Relaxed structures from a DFT study of these cases:
- a 2-atom W cluster on monolayer MoSe2
- a single W adatom on monolayer MoSe2
- a 3-atom W cluster on monolayer MoSe2
- a 4-atom W cluster on monolayer MoSe2
- a 5-atom W cluster on monolayer MoSe2
- a 6-atom W cluster on monolayer MoSe2

They can include metastable forms and reference structures, such as a clean host or a free molecule. Learned potentials proposed many of the starting structures, and made any amorphous part.

A slab (Mo16Se32W3), relaxed in r2SCAN+rVV10:
51
Lattice="13.2152 0 0 6.6076 11.4447 0 0 0 21.8" pbc="T T F"
Se 1.658 0.945 1.995
Se 4.969 0.939 2.003
Se 8.241 0.958 1.979
Se 11.576 0.955 1.963
Se 3.307 3.813 1.991
Se 6.603 3.814 1.98
Se 9.902 3.817 1.973
Se 13.223 3.81 1.967
Se 4.946 6.671 2.007
Se 8.247 6.679 1.983
Se 11.55 6.686 1.972
Se 14.867 6.689 2.027
Se 6.602 9.535 1.986
Se 9.917 9.531 1.998
Se 13.24 9.521 2.053
Se 16.493 9.531 2.058
Mo 9.909 0.068 3.632
Mo 1.652 2.859 3.645
Mo 4.962 2.856 3.647
Mo 8.253 2.862 3.64
Mo 11.567 2.863 3.62
Mo 6.613 5.707 3.641
Mo 9.906 5.724 3.634
Mo 13.176 5.709 3.627
Mo 8.253 8.582 3.648
Mo 19.818 11.442 3.646
Mo 6.63 0.015 3.674
Mo 3.306 5.711 3.658
Mo 4.974 8.583 3.662
Mo 11.552 8.556 3.661
Mo 14.861 8.557 3.718
Mo 9.918 11.438 3.656
Se 1.649 0.95 5.302
Se 4.955 0.962 5.314
Se 8.271 0.98 5.323
Se 11.574 0.992 5.299
Se 3.311 3.793 5.307
Se 6.613 3.811 5.307
Se 9.913 3.817 5.283
Se 13.201 3.803 5.289
Se 4.956 6.681 5.341
Se 8.262 6.667 5.298
Se 11.545 6.652 5.313
Se 6.62 9.538 5.32
Se 9.898 9.527 5.31
Se 14.829 6.552 5.37
Se 13.154 9.559 5.385
Se 16.656 9.702 5.432
W 15.011 8.534 6.854
W 16.794 6.96 7.553
W 17.103 9.114 7.89

A slab (Mo16Se32W3, net moment 2 μB), relaxed in r2SCAN+rVV10:
51
Lattice="13.2152 0 0 6.6076 11.4447 0 0 0 21.8" pbc="T T F"
Se 11.569 0.95 1.987
Se 1.643 0.962 1.969
Se 4.963 0.953 1.971
Se 8.265 0.952 1.991
Se 3.302 3.825 1.972
Se 6.614 3.816 1.972
Se 9.909 3.822 1.981
Se 13.211 3.826 1.978
Se 4.951 6.685 1.99
Se 8.249 6.703 2.05
Se 11.559 6.684 2.008
Se 14.866 6.68 1.98
Se 9.891 9.529 2.037
Se 13.207 9.532 1.995
Se 16.533 9.53 1.997
Se 6.64 9.519 2.056
Mo 3.295 0.045 3.633
Mo 6.607 0.002 3.645
Mo 4.956 2.861 3.624
Mo 8.262 2.864 3.644
Mo 11.564 2.864 3.637
Mo 14.867 2.867 3.631
Mo 6.569 5.7 3.65
Mo 13.232 5.724 3.641
Mo 16.515 5.726 3.643
Mo 14.871 8.58 3.645
Mo 16.526 11.442 3.649
Mo 13.232 0.034 3.652
Mo 9.911 5.709 3.659
Mo 4.945 8.56 3.671
Mo 8.282 8.58 3.726
Mo 11.565 8.579 3.664
Se 1.658 0.986 5.31
Se 4.962 0.976 5.293
Se 8.262 0.956 5.3
Se 11.562 0.971 5.303
Se 3.303 3.814 5.286
Se 6.587 3.783 5.303
Se 9.922 3.795 5.309
Se 13.224 3.815 5.292
Se 4.937 6.658 5.327
Se 11.558 6.663 5.345
Se 14.872 6.674 5.307
Se 13.233 9.539 5.307
Se 16.505 9.537 5.311
Se 8.223 6.46 5.45
Se 6.549 9.59 5.363
Se 9.997 9.646 5.385
W 8.354 8.508 6.857
W 10.59 7.739 7.533
W 8.887 6.453 8.04

A slab (Mo16Se32W3, net moment 2 μB), relaxed in r2SCAN+rVV10:
51
Lattice="13.2152 0 0 6.6076 11.4447 0 0 0 21.8" pbc="T T F"
Se 4.947 0.949 1.992
Se 1.657 0.965 1.984
Se 8.258 0.962 1.993
Se 11.562 0.959 1.984
Se 3.297 3.809 1.992
Se 6.609 3.827 2
Se 9.91 3.83 2
Se 13.22 3.811 1.99
Se 4.959 6.664 1.982
Se 8.264 6.702 2.049
Se 11.562 6.661 1.987
Se 14.866 6.668 1.981
Se 6.633 9.524 2.026
Se 9.894 9.521 2.033
Se 13.213 9.54 1.973
Se 16.518 9.542 1.973
Mo 0.018 0.029 3.629
Mo 4.954 2.862 3.647
Mo 11.564 2.865 3.647
Mo 3.303 5.721 3.644
Mo 13.217 5.718 3.648
Mo 11.596 8.553 3.637
Mo 14.867 8.583 3.628
Mo 18.142 8.558 3.637
Mo 13.213 11.441 3.646
Mo 16.52 11.441 3.644
Mo 3.276 0.015 3.651
Mo 8.26 2.868 3.655
Mo 14.86 2.863 3.657
Mo 6.585 5.728 3.667
Mo 9.937 5.726 3.67
Mo 8.262 8.586 3.715
Se 4.958 0.962 5.3
Se 8.259 0.951 5.302
Se 11.565 0.96 5.299
Se 3.302 3.819 5.305
Se 6.597 3.805 5.312
Se 9.92 3.806 5.315
Se 13.213 3.82 5.312
Se 4.933 6.674 5.32
Se 11.587 6.674 5.325
Se 14.868 6.678 5.295
Se 13.237 9.532 5.297
Se 16.498 9.533 5.295
Se 1.644 0.941 5.35
Se 8.25 6.614 5.391
Se 6.487 9.569 5.36
Se 10.051 9.584 5.394
W 8.279 8.759 6.901
W 7.44 10.908 7.583
W 9.033 10.035 8.828

A slab (Mo16Se32W3, net moment 2 μB), relaxed in r2SCAN+rVV10:
51
Lattice="13.2152 0 0 6.6076 11.4447 0 0 0 21.8" pbc="T T F"
Se 11.562 0.95 1.984
Se 1.651 0.953 1.993
Se 4.958 0.951 1.99
Se 8.257 0.962 1.981
Se 3.303 3.818 1.99
Se 6.609 3.816 1.987
Se 9.908 3.815 1.986
Se 13.215 3.824 1.99
Se 4.961 6.67 1.981
Se 8.258 6.673 1.986
Se 11.56 6.674 1.988
Se 14.861 6.693 2.038
Se 6.604 9.539 1.984
Se 9.919 9.533 1.99
Se 13.226 9.523 2.038
Se 16.488 9.52 2.038
Mo 9.895 0.03 3.646
Mo 4.957 2.862 3.643
Mo 8.26 2.862 3.649
Mo 11.562 2.861 3.64
Mo 14.866 2.864 3.649
Mo 6.608 5.722 3.649
Mo 9.91 5.721 3.648
Mo 4.973 8.554 3.646
Mo 8.258 8.582 3.64
Mo 9.913 11.442 3.649
Mo 19.819 11.442 3.649
Mo 6.627 0.028 3.652
Mo 3.338 5.725 3.652
Mo 13.184 5.722 3.657
Mo 11.547 8.556 3.657
Mo 14.855 8.577 3.71
Se 1.651 0.953 5.304
Se 4.951 0.968 5.301
Se 8.265 0.968 5.325
Se 11.564 0.964 5.303
Se 3.314 3.804 5.301
Se 6.609 3.816 5.303
Se 9.912 3.815 5.302
Se 13.204 3.801 5.305
Se 4.97 6.674 5.325
Se 8.26 6.676 5.302
Se 11.545 6.666 5.33
Se 6.617 9.532 5.303
Se 9.893 9.534 5.305
Se 14.891 6.574 5.378
Se 13.138 9.609 5.378
Se 16.621 9.596 5.391
W 14.865 8.583 6.874
W 16.575 9.578 8.201
W 14.929 8.628 9.299

A slab (Mo16Se32W3), relaxed in r2SCAN+rVV10:
51
Lattice="13.2152 0 0 6.6076 11.4447 0 0 0 21.8" pbc="T T F"
Se 1.545 1.071 1.843
Se 8.372 1.064 1.758
Se 13.324 9.438 1.836
Se 16.594 9.544 1.797
Se 11.598 1.045 1.851
Se 4.998 6.584 1.894
Se 14.92 6.588 1.864
Se 6.655 9.579 1.867
Se 3.311 3.732 2.007
Se 6.565 3.717 1.98
Se 9.906 3.91 1.963
Se 13.221 3.891 1.969
Se 8.265 6.678 1.95
Se 11.556 6.749 1.958
Se 9.983 9.601 2.151
Se 4.903 0.816 2.331
Mo 9.976 0.045 3.467
Mo 13.177 0.055 3.549
Mo 14.998 8.497 3.468
Mo 4.994 8.568 3.468
Mo 13.601 11.318 3.475
Mo 8.286 2.846 3.588
Mo 11.556 2.917 3.58
Mo 3.323 5.696 3.581
Mo 6.628 5.665 3.6
Mo 9.901 5.816 3.64
Mo 13.252 5.832 3.591
Mo 8.2 8.577 3.599
Mo 2.827 0.132 3.727
Mo 14.803 2.867 3.666
Mo 11.775 8.608 3.664
Mo 4.861 2.871 3.758
W 11.623 11.135 4.954
Se 16.629 9.546 5.103
Se 8.388 0.96 5.217
Se 11.505 0.982 5.195
Se 9.908 3.856 5.244
Se 13.152 3.931 5.249
Se 4.987 6.697 5.191
Se 14.935 6.711 5.234
Se 6.504 9.547 5.187
Se 6.626 3.752 5.296
Se 8.221 6.689 5.284
Se 3.202 3.961 5.434
Se 11.569 6.765 5.405
Se 13.706 9.545 5.371
Se 1.303 1.129 5.545
Se 9.411 9.635 5.597
W 3.713 1.556 5.813
W 11.585 9.102 6.427
Se 11.398 11.387 7.541

A slab (Mo16Se32W3), relaxed in PBEsol:
51
Lattice="13.0708 0 0 6.5354 11.3196 0 0 0 21.5617" pbc="T T F"
Se 8.148 0.945 1.93
Se 11.451 0.943 1.913
Se 3.272 3.774 1.942
Se 6.531 3.774 1.932
Se 9.793 3.775 1.925
Se 13.08 3.772 1.92
Se 8.155 6.605 1.938
Se 11.426 6.614 1.927
Se 6.533 9.431 1.934
Se 1.64 0.934 1.952
Se 4.916 0.926 1.96
Se 4.894 6.598 1.956
Se 14.705 6.625 1.981
Se 9.809 9.426 1.957
Se 13.097 9.414 2.006
Se 16.309 9.418 2.016
Mo 6.559 0.008 3.636
Mo 9.801 0.069 3.588
Mo 4.91 2.828 3.605
Mo 8.161 2.828 3.598
Mo 11.441 2.832 3.577
Mo 14.704 2.832 3.604
Mo 6.538 5.644 3.602
Mo 13.035 5.65 3.59
Mo 3.27 5.653 3.613
Mo 9.798 5.661 3.593
Mo 4.93 8.486 3.621
Mo 8.159 8.488 3.609
Mo 11.43 8.462 3.625
Mo 9.809 11.312 3.618
Mo 19.599 11.313 3.606
Mo 14.688 8.464 3.689
Se 9.805 3.773 5.246
Se 1.629 0.942 5.267
Se 4.902 0.954 5.28
Se 8.183 0.966 5.292
Se 11.446 0.983 5.264
Se 3.276 3.756 5.272
Se 6.543 3.768 5.273
Se 13.055 3.76 5.255
Se 14.67 6.468 5.338
Se 4.897 6.614 5.311
Se 8.172 6.592 5.265
Se 11.42 6.577 5.284
Se 6.546 9.433 5.294
Se 9.787 9.422 5.277
Se 12.995 9.461 5.362
Se 16.489 9.603 5.373
W 14.853 8.452 6.804
W 16.606 6.882 7.512
W 16.956 9.039 7.819

A slab (Mo16Se32W3), relaxed in rev-vdW-DF2:
51
Lattice="13.2148 0 0 6.6074 11.4444 0 0 0 21.7994" pbc="T T F"
Se 11.575 0.951 1.947
Se 13.218 3.803 1.94
Se 1.662 0.944 1.982
Se 4.973 0.939 2.002
Se 8.237 0.953 1.971
Se 3.313 3.806 1.969
Se 6.599 3.823 1.984
Se 9.892 3.813 1.966
Se 4.952 6.682 2
Se 8.236 6.676 1.982
Se 11.539 6.686 1.954
Se 14.864 6.678 1.985
Se 6.611 9.536 1.973
Se 9.916 9.532 1.99
Se 13.211 9.527 2.005
Se 16.508 9.524 2.033
Mo 9.915 0.055 3.63
Mo 11.568 2.863 3.617
Mo 14.865 2.864 3.64
Mo 3.304 5.707 3.647
Mo 9.899 5.724 3.639
Mo 13.169 5.701 3.613
Mo 6.606 11.441 3.648
Mo 4.958 2.861 3.658
Mo 8.246 2.856 3.651
Mo 6.602 5.716 3.667
Mo 4.992 8.596 3.683
Mo 8.257 8.582 3.656
Mo 11.56 8.563 3.666
Mo 14.832 8.572 3.66
Mo 9.918 11.438 3.663
Mo 13.237 11.431 3.68
Se 1.649 0.959 5.319
Se 4.961 0.955 5.334
Se 8.273 0.965 5.344
Se 11.573 0.993 5.311
Se 3.301 3.8 5.326
Se 6.609 3.807 5.338
Se 9.914 3.812 5.301
Se 13.198 3.806 5.3
Se 11.55 6.647 5.324
Se 14.832 6.589 5.298
Se 8.263 6.669 5.329
Se 6.642 9.547 5.347
Se 9.906 9.528 5.333
Se 4.917 6.69 5.368
Se 13.166 9.534 5.416
Se 16.707 9.702 5.44
W 15.118 8.534 6.899
W 16.861 7.119 7.758
W 17.12 9.319 8.002

A slab (Mo16Se32W3, net moment 2 μB), relaxed in PBEsol:
51
Lattice="13.0708 0 0 6.5354 11.3196 0 0 0 21.5617" pbc="T T F"
Se 4.894 0.939 1.947
Se 1.64 0.954 1.936
Se 8.168 0.952 1.95
Se 11.436 0.951 1.936
Se 3.259 3.765 1.948
Se 13.075 3.767 1.948
Se 4.905 6.587 1.932
Se 11.434 6.588 1.94
Se 14.702 6.593 1.935
Se 13.069 9.436 1.926
Se 16.335 9.437 1.923
Se 6.538 3.787 1.955
Se 9.803 3.791 1.958
Se 8.174 6.633 2
Se 6.564 9.418 1.977
Se 9.785 9.416 1.984
Mo 0.015 0.025 3.588
Mo 3.241 0.01 3.612
Mo 4.899 2.832 3.608
Mo 8.171 2.839 3.617
Mo 11.439 2.834 3.611
Mo 14.697 2.826 3.622
Mo 3.267 5.657 3.603
Mo 6.516 5.671 3.627
Mo 9.825 5.67 3.632
Mo 13.07 5.655 3.609
Mo 11.467 8.46 3.598
Mo 14.703 8.488 3.587
Mo 17.943 8.463 3.592
Mo 13.069 11.313 3.606
Mo 16.343 11.314 3.603
Mo 8.174 8.494 3.676
Se 1.623 0.918 5.32
Se 8.171 0.939 5.266
Se 11.442 0.945 5.269
Se 4.904 0.951 5.268
Se 3.266 3.779 5.273
Se 6.525 3.767 5.278
Se 9.812 3.768 5.283
Se 13.068 3.779 5.281
Se 4.882 6.605 5.288
Se 11.457 6.605 5.297
Se 14.706 6.605 5.261
Se 13.093 9.426 5.264
Se 16.32 9.426 5.26
Se 6.413 9.466 5.31
Se 8.158 6.545 5.36
Se 9.95 9.486 5.357
W 8.188 8.668 6.881
W 7.333 10.809 7.527
W 8.91 9.941 8.795

A slab (Mo16Se32W3, net moment 2 μB), relaxed in rev-vdW-DF2:
51
Lattice="13.2148 0 0 6.6074 11.4444 0 0 0 21.7994" pbc="T T F"
Se 1.655 0.965 1.966
Se 4.948 0.95 1.978
Se 8.258 0.963 1.981
Se 11.562 0.96 1.969
Se 3.296 3.808 1.981
Se 6.609 3.827 1.987
Se 9.91 3.831 1.989
Se 13.22 3.81 1.979
Se 4.958 6.663 1.966
Se 8.264 6.699 2.024
Se 11.563 6.659 1.968
Se 14.866 6.666 1.968
Se 6.63 9.526 2.005
Se 9.898 9.524 2.01
Se 13.216 9.54 1.958
Se 16.518 9.541 1.958
Mo 0.018 0.027 3.632
Mo 4.953 2.862 3.649
Mo 11.565 2.865 3.65
Mo 3.303 5.721 3.646
Mo 13.215 5.718 3.65
Mo 11.596 8.549 3.633
Mo 14.867 8.582 3.63
Mo 18.144 8.557 3.636
Mo 13.213 11.439 3.647
Mo 16.521 11.44 3.646
Mo 3.274 0.015 3.652
Mo 8.26 2.869 3.658
Mo 14.859 2.856 3.662
Mo 6.589 5.733 3.667
Mo 9.933 5.734 3.67
Mo 8.262 8.583 3.704
Se 4.958 0.961 5.319
Se 8.259 0.951 5.319
Se 11.565 0.958 5.317
Se 3.302 3.818 5.324
Se 6.597 3.808 5.329
Se 9.92 3.811 5.331
Se 13.212 3.82 5.331
Se 4.936 6.676 5.339
Se 11.584 6.677 5.345
Se 14.868 6.678 5.314
Se 13.234 9.53 5.314
Se 16.501 9.531 5.312
Se 1.64 0.931 5.373
Se 8.246 6.624 5.407
Se 6.502 9.57 5.354
Se 10.038 9.58 5.382
W 8.298 8.776 6.979
W 7.464 10.903 7.687
W 9.033 9.957 8.941

A slab (Mo16Se32W4), relaxed in r2SCAN+rVV10:
52
Lattice="13.2152 0 0 6.6076 11.4447 0 0 0 21.8" pbc="T T F"
Se 1.65 0.928 1.971
Se 11.551 0.934 1.996
Se 4.96 0.956 1.993
Se 8.266 0.961 2.006
Se 3.33 3.834 1.983
Se 6.617 3.817 2.006
Se 9.897 3.806 1.982
Se 13.212 3.803 1.993
Se 4.944 6.672 2.024
Se 8.236 6.675 1.995
Se 11.552 6.679 1.993
Se 14.875 6.681 2.027
Se 6.59 9.527 2.016
Se 9.888 9.549 1.971
Se 16.509 9.529 2.024
Se 13.245 9.55 1.983
Mo 1.703 2.83 3.609
Mo 11.528 2.85 3.639
Mo 9.883 5.697 3.638
Mo 11.562 8.643 3.608
Mo 9.906 11.442 3.644
Mo 0.001 0.003 3.658
Mo 6.611 0.004 3.651
Mo 4.961 2.862 3.651
Mo 8.268 2.866 3.656
Mo 3.303 5.711 3.686
Mo 6.602 5.72 3.671
Mo 13.223 5.727 3.654
Mo 8.262 8.583 3.657
Mo 14.857 8.589 3.686
Mo 18.157 8.576 3.683
Mo 16.514 11.441 3.672
Se 13.25 3.768 5.219
Se 11.539 6.73 5.217
Se 1.658 0.955 5.31
Se 4.955 0.953 5.303
Se 8.254 0.961 5.323
Se 11.563 0.955 5.316
Se 3.312 3.789 5.319
Se 6.611 3.807 5.323
Se 4.959 6.669 5.342
Se 8.261 6.675 5.316
Se 6.61 9.539 5.317
Se 9.916 9.541 5.31
Se 16.515 9.543 5.342
Se 13.197 9.557 5.319
Se 9.99 3.861 5.427
Se 14.849 6.666 5.403
W 13.396 3.669 7.689
W 11.274 4.606 7.721
W 13.646 5.976 7.71
W 11.521 6.914 7.684

A slab (Mo16Se32W4, net moment 2 μB), relaxed in r2SCAN+rVV10:
52
Lattice="13.2152 0 0 6.6076 11.4447 0 0 0 21.8" pbc="T T F"
Se 1.643 0.949 2.005
Se 4.967 0.929 1.959
Se 8.289 0.967 1.986
Se 11.579 0.954 2.022
Se 3.288 3.837 1.958
Se 6.61 3.816 2.027
Se 9.904 3.811 2.025
Se 13.194 3.815 1.993
Se 4.982 6.695 1.986
Se 8.253 6.671 2.025
Se 11.547 6.667 2.011
Se 14.854 6.686 1.977
Se 9.901 9.519 1.993
Se 13.217 9.521 1.977
Se 16.531 9.544 1.994
Se 6.616 9.551 2.022
Mo 4.918 2.839 3.611
Mo 14.858 2.872 3.633
Mo 16.527 5.766 3.616
Mo 14.873 8.587 3.642
Mo 9.916 11.431 3.633
Mo 13.257 11.43 3.616
Mo 0.005 0.003 3.688
Mo 8.265 2.837 3.679
Mo 11.561 2.862 3.676
Mo 6.59 5.739 3.678
Mo 9.903 5.717 3.683
Mo 13.215 5.72 3.655
Mo 8.259 8.581 3.676
Mo 11.561 8.585 3.655
Mo 18.172 8.59 3.662
Mo 16.525 11.443 3.662
Se 4.981 0.91 5.252
Se 8.262 0.932 5.327
Se 11.559 0.953 5.335
Se 9.907 3.808 5.341
Se 13.225 3.818 5.321
Se 3.279 3.858 5.252
Se 4.938 6.689 5.327
Se 8.252 6.675 5.341
Se 11.57 6.68 5.32
Se 14.874 6.682 5.302
Se 6.604 9.534 5.335
Se 9.919 9.544 5.321
Se 13.224 9.54 5.302
Se 16.516 9.536 5.318
Se 1.703 0.983 5.365
Se 6.548 3.78 5.355
W 4.808 1.206 7.741
W 3.448 3.562 7.741
W 5.761 3.327 7.841
W 2.504 1.446 7.878

A slab (Mo16Se32W4), relaxed in r2SCAN+rVV10:
52
Lattice="13.2152 0 0 6.6076 11.4447 0 0 0 21.8" pbc="T T F"
Se 8.216 6.688 1.949
Se 11.607 6.688 1.949
Se 8.254 0.949 2.001
Se 11.569 0.949 2.001
Se 1.658 0.966 1.99
Se 4.949 0.965 1.989
Se 3.304 3.805 2.03
Se 6.6 3.813 2.025
Se 9.911 3.789 2.029
Se 13.222 3.813 2.025
Se 4.95 6.66 2.014
Se 14.872 6.66 2.014
Se 6.594 9.536 1.974
Se 9.912 9.546 1.973
Se 13.229 9.536 1.974
Se 16.519 9.535 1.995
Mo 3.304 0.002 3.648
Mo 9.911 0.011 3.644
Mo 9.912 5.809 3.574
Mo 8.249 8.586 3.623
Mo 11.573 8.586 3.623
Mo 6.635 11.434 3.64
Mo 13.188 11.434 3.639
Mo 1.647 2.84 3.682
Mo 4.961 2.84 3.682
Mo 8.222 2.838 3.661
Mo 11.601 2.839 3.661
Mo 3.304 5.714 3.68
Mo 6.619 5.726 3.667
Mo 13.204 5.726 3.667
Mo 4.959 8.58 3.651
Mo 14.863 8.58 3.652
Se 1.657 0.926 5.324
Se 4.951 0.926 5.324
Se 8.236 0.899 5.341
Se 11.587 0.899 5.341
Se 3.304 3.798 5.332
Se 9.911 4.014 5.314
Se 4.963 6.683 5.322
Se 8.274 6.704 5.292
Se 11.549 6.704 5.292
Se 14.86 6.683 5.323
Se 6.62 9.528 5.298
Se 9.911 9.528 5.28
Se 13.202 9.528 5.298
Se 16.519 9.532 5.3
Se 6.579 3.808 5.412
Se 13.244 3.808 5.412
W 8.497 2.856 6.903
W 11.325 2.856 6.905
W 9.911 1.432 8.356
W 9.911 3.683 8.723

A slab (Mo16Se32W4, net moment 2 μB), relaxed in r2SCAN+rVV10:
52
Lattice="13.2152 0 0 6.6076 11.4447 0 0 0 21.8" pbc="T T F"
Se 4.919 0.945 1.913
Se 1.615 0.974 1.937
Se 8.222 0.979 1.946
Se 3.261 3.799 1.928
Se 6.569 3.799 1.925
Se 4.926 6.67 1.908
Se 13.222 9.544 1.88
Se 6.56 9.557 1.905
Se 9.823 9.558 1.869
Se 16.499 9.557 1.911
Se 11.525 1.005 1.952
Se 13.154 3.875 2.038
Se 8.295 6.63 2.031
Se 11.533 6.679 2
Se 14.803 6.654 1.954
Se 9.898 3.885 2.062
Mo 11.502 8.637 3.498
Mo 9.886 0.006 3.593
Mo 13.172 0.007 3.587
Mo 4.918 2.843 3.59
Mo 8.186 2.877 3.609
Mo 14.85 2.862 3.606
Mo 6.529 5.682 3.583
Mo 16.496 5.713 3.571
Mo 8.202 8.619 3.567
Mo 14.877 8.572 3.566
Mo 18.141 8.589 3.568
Mo 9.893 11.434 3.572
Mo 13.157 11.433 3.572
Mo 11.526 2.841 3.667
Mo 13.168 5.831 3.703
Mo 9.997 5.78 3.767
Se 1.634 0.934 5.239
Se 4.918 0.933 5.246
Se 8.199 0.93 5.237
Se 3.286 3.816 5.247
Se 4.908 6.681 5.235
Se 8.148 6.734 5.238
Se 9.865 9.485 5.247
Se 13.197 9.476 5.223
Se 16.502 9.539 5.234
Se 6.554 9.55 5.233
Se 11.533 0.917 5.281
Se 6.536 3.805 5.268
Se 13.221 3.802 5.315
Se 14.894 6.705 5.252
Se 9.86 3.716 5.395
W 11.572 7.512 5.932
W 11.44 5.224 6.67
W 9.522 6.429 7.384
Se 13.166 6.553 7.871
W 11.072 7.606 8.554

A slab (Mo16Se32W4, net moment 2 μB), relaxed in PBEsol:
52
Lattice="13.0708 0 0 6.5354 11.3196 0 0 0 21.5617" pbc="T T F"
Se 4.912 0.922 1.918
Se 8.197 0.959 1.938
Se 3.255 3.793 1.918
Se 13.05 3.774 1.946
Se 4.929 6.62 1.938
Se 14.691 6.611 1.929
Se 9.793 9.415 1.946
Se 13.071 9.417 1.929
Se 16.35 9.44 1.948
Se 1.624 0.938 1.954
Se 11.454 0.944 1.974
Se 6.54 3.776 1.976
Se 9.794 3.769 1.98
Se 8.161 6.598 1.98
Se 11.422 6.595 1.967
Se 6.544 9.447 1.974
Mo 0.007 0.004 3.648
Mo 9.807 0 3.62
Mo 4.875 2.815 3.577
Mo 8.168 2.806 3.64
Mo 11.437 2.83 3.635
Mo 14.693 2.837 3.594
Mo 6.514 5.671 3.64
Mo 9.794 5.655 3.643
Mo 13.074 5.657 3.615
Mo 16.347 5.702 3.575
Mo 4.903 8.494 3.62
Mo 8.17 8.49 3.635
Mo 11.436 8.495 3.615
Mo 14.708 8.492 3.6
Mo 9.804 11.306 3.594
Mo 13.112 11.306 3.575
Se 4.925 0.904 5.214
Se 3.245 3.813 5.215
Se 8.168 0.919 5.296
Se 11.43 0.941 5.3
Se 1.685 0.973 5.329
Se 6.479 3.741 5.328
Se 9.8 3.765 5.305
Se 13.082 3.775 5.291
Se 4.88 6.614 5.296
Se 8.161 6.604 5.305
Se 11.446 6.608 5.285
Se 14.714 6.609 5.27
Se 6.53 9.428 5.3
Se 9.811 9.442 5.291
Se 13.08 9.438 5.27
Se 16.335 9.431 5.279
W 4.759 1.175 7.688
W 3.397 3.533 7.688
W 2.457 1.418 7.822
W 5.709 3.296 7.79

A slab (Mo16Se32W4, net moment 2 μB), relaxed in rev-vdW-DF2:
52
Lattice="13.2148 0 0 6.6074 11.4444 0 0 0 21.7994" pbc="T T F"
Se 1.644 0.949 1.987
Se 4.966 0.933 1.95
Se 8.287 0.967 1.968
Se 11.578 0.954 2.002
Se 3.291 3.835 1.95
Se 6.611 3.817 2.007
Se 9.903 3.811 2.009
Se 13.196 3.815 1.978
Se 4.981 6.693 1.968
Se 8.252 6.671 2.009
Se 11.549 6.668 1.998
Se 14.854 6.684 1.96
Se 6.616 9.55 2.002
Se 9.902 9.52 1.978
Se 13.216 9.521 1.96
Se 16.529 9.543 1.978
Mo 4.928 2.845 3.619
Mo 14.856 2.869 3.637
Mo 16.526 5.766 3.617
Mo 14.87 8.585 3.641
Mo 9.912 11.431 3.637
Mo 13.257 11.429 3.617
Mo 0.005 0.003 3.684
Mo 9.917 -0.001 3.659
Mo 8.26 2.837 3.678
Mo 11.562 2.861 3.674
Mo 6.587 5.735 3.678
Mo 9.902 5.717 3.682
Mo 13.218 5.72 3.656
Mo 4.958 8.588 3.659
Mo 8.259 8.583 3.674
Mo 11.562 8.587 3.656
Se 4.98 0.913 5.268
Se 8.262 0.93 5.343
Se 11.557 0.951 5.349
Se 13.223 3.818 5.339
Se 3.281 3.856 5.268
Se 4.936 6.69 5.343
Se 11.57 6.68 5.334
Se 14.874 6.683 5.32
Se 6.603 9.533 5.349
Se 9.918 9.542 5.339
Se 13.225 9.54 5.32
Se 16.515 9.535 5.329
Se 1.698 0.98 5.377
Se 6.554 3.784 5.374
Se 9.907 3.807 5.354
Se 8.251 6.676 5.354
W 4.812 1.196 7.771
W 3.442 3.569 7.771
W 2.499 1.442 7.921
W 5.765 3.328 7.883

A slab (Mo16Se32W4), relaxed in PBEsol:
52
Lattice="13.0708 0 0 6.5354 11.3196 0 0 0 21.5617" pbc="T T F"
Se 1.639 0.957 1.941
Se 4.897 0.957 1.941
Se 8.126 6.613 1.9
Se 11.481 6.613 1.9
Se 6.521 9.435 1.924
Se 9.803 9.444 1.925
Se 13.085 9.435 1.924
Se 16.338 9.437 1.948
Se 8.167 0.941 1.959
Se 11.44 0.941 1.959
Se 9.803 3.747 2
Se 3.268 3.76 1.984
Se 6.532 3.768 1.978
Se 13.074 3.768 1.978
Se 4.898 6.585 1.964
Se 14.708 6.585 1.964
Mo 9.803 5.753 3.539
Mo 3.268 0.004 3.606
Mo 9.803 0.012 3.611
Mo 1.626 2.807 3.642
Mo 4.91 2.807 3.642
Mo 8.129 2.803 3.635
Mo 11.477 2.803 3.635
Mo 3.268 5.651 3.636
Mo 6.549 5.662 3.624
Mo 13.057 5.662 3.625
Mo 4.907 8.487 3.607
Mo 8.159 8.492 3.578
Mo 11.448 8.492 3.578
Mo 14.7 8.487 3.607
Mo 6.562 11.311 3.6
Mo 13.044 11.311 3.6
Se 9.803 9.423 5.242
Se 1.637 0.915 5.293
Se 4.898 0.915 5.293
Se 8.143 0.876 5.316
Se 11.463 0.876 5.316
Se 3.268 3.757 5.295
Se 9.803 3.983 5.267
Se 4.908 6.611 5.284
Se 8.18 6.635 5.261
Se 11.426 6.635 5.261
Se 14.698 6.611 5.285
Se 6.55 9.422 5.262
Se 13.056 9.422 5.262
Se 16.339 9.42 5.265
Se 6.497 3.774 5.379
Se 13.109 3.773 5.379
W 8.391 2.834 6.861
W 11.215 2.834 6.862
W 9.803 1.401 8.314
W 9.803 3.654 8.688

A slab (Mo16Se32W4), relaxed in rev-vdW-DF2:
52
Lattice="13.2148 0 0 6.6074 11.4444 0 0 0 21.7994" pbc="T T F"
Se 8.216 6.687 1.931
Se 11.606 6.687 1.931
Se 8.255 0.95 1.986
Se 11.567 0.95 1.986
Se 1.658 0.967 1.973
Se 4.95 0.967 1.972
Se 3.304 3.802 2.016
Se 6.602 3.812 2.009
Se 9.911 3.79 2.025
Se 13.22 3.813 2.009
Se 4.952 6.658 1.997
Se 14.87 6.658 1.998
Se 6.594 9.537 1.955
Se 9.911 9.547 1.958
Se 13.228 9.537 1.956
Se 16.518 9.539 1.979
Mo 3.304 0.004 3.647
Mo 9.911 0.012 3.647
Mo 9.911 5.816 3.576
Mo 4.96 8.581 3.648
Mo 8.248 8.586 3.621
Mo 11.574 8.586 3.621
Mo 14.862 8.581 3.649
Mo 6.635 11.434 3.639
Mo 13.187 11.434 3.639
Mo 1.644 2.838 3.682
Mo 4.963 2.838 3.682
Mo 8.217 2.835 3.669
Mo 11.605 2.835 3.669
Mo 3.304 5.713 3.678
Mo 6.621 5.725 3.666
Mo 13.201 5.725 3.667
Se 1.655 0.925 5.342
Se 4.952 0.925 5.342
Se 3.304 3.797 5.346
Se 9.911 4.014 5.314
Se 4.962 6.684 5.336
Se 8.272 6.707 5.311
Se 11.55 6.707 5.311
Se 14.86 6.684 5.336
Se 6.621 9.528 5.313
Se 9.911 9.528 5.293
Se 13.201 9.528 5.313
Se 16.519 9.526 5.314
Se 8.234 0.892 5.36
Se 11.588 0.892 5.36
Se 6.573 3.812 5.431
Se 13.249 3.812 5.431
W 8.493 2.862 6.937
W 11.329 2.862 6.938
W 9.911 1.433 8.411
W 9.911 3.703 8.768
